K4Ca4AsP3 (P-1)

This crystal was built from KCaAs (P4/nmm; itself a constructed crystal) by replacing 75% of the As by P in an ordered pattern, then rearranging the P and As atoms into a pattern of space group P-1.

How was it computed?
The geometry is from HSE06 (VASP, 450 eV cutoff) under symmetry constraints. Values from r2SCAN (VASP) follow a separate relaxation.

Computing times, on virtual CPUs of a shared Intel Xeon server
Method | k-points | One run
HSE06 (VASP) | 2×2×2 | 22 min on 16 CPUs
r2SCAN (VASP) | 3×3×2 | 3.3 min on 12 CPUs
PBE0 (VASP) | 2×2×1 | 6.1 min on 12 CPUs
One run is the wall time to compute the 24-atom cell from scratch, at fixed geometry with those k-points, plus any analysis of its bands, orbitals and charges, which differs between methods. Semilocal runs correct the energies, forces and stresses of HSE06 (VASP) for a coarse k-mesh, and a single run's time leaves them out.

The formation energy's elemental references include orthorhombic P. The HSE06 k-mesh is coarse, which can put its gap about 0.1 eV off.

Where are the atoms?
Triclinic, P-1 (No. 2), with a = 9.069 Å, b = 9.082 Å, c = 10.095 Å, α = 90.0°, β = 90.0°, γ = 67.6°
K 2i (0.814, 0.070, 0.1236), 2i (0.682, 0.437, 0.3737), 2i (0.186, 0.930, 0.3737), 2i (0.312, 0.557, 0.1239)
Ca 2i (0.373, 0.126, 0.1273), 2i (0.124, 0.375, 0.3759), 2i (0.373, 0.124, 0.6227), 2i (0.122, 0.375, 0.8741)
P 2i (0.032, 0.283, 0.1253), 2i (0.468, 0.218, 0.3752), 2i (0.031, 0.282, 0.6248)
As 2i (0.526, 0.776, 0.1254)

What does the calculation predict?
Band gap (eV): HSE06 gives 2.28, r2SCAN gives 2.10
Formation energy (eV/atom): HSE06 gives −0.878, r2SCAN gives −0.979
Volume per atom (Å³): HSE06 gives 32.03, r2SCAN gives 31.91

In HSE06 the gap is indirect; the valence edge is mainly As p and P p; the conduction edge is mainly P s and K s. PBE0 typically makes a semiconductor's gap 0.5 eV too wide. The hybrid PBE0 in the program VASP disagrees on the band gap, giving 2.91 eV.

What is known of its stability?
At 0 K, the machine-learned potential PET-OMat-S finds no imaginary vibration at the zone centre.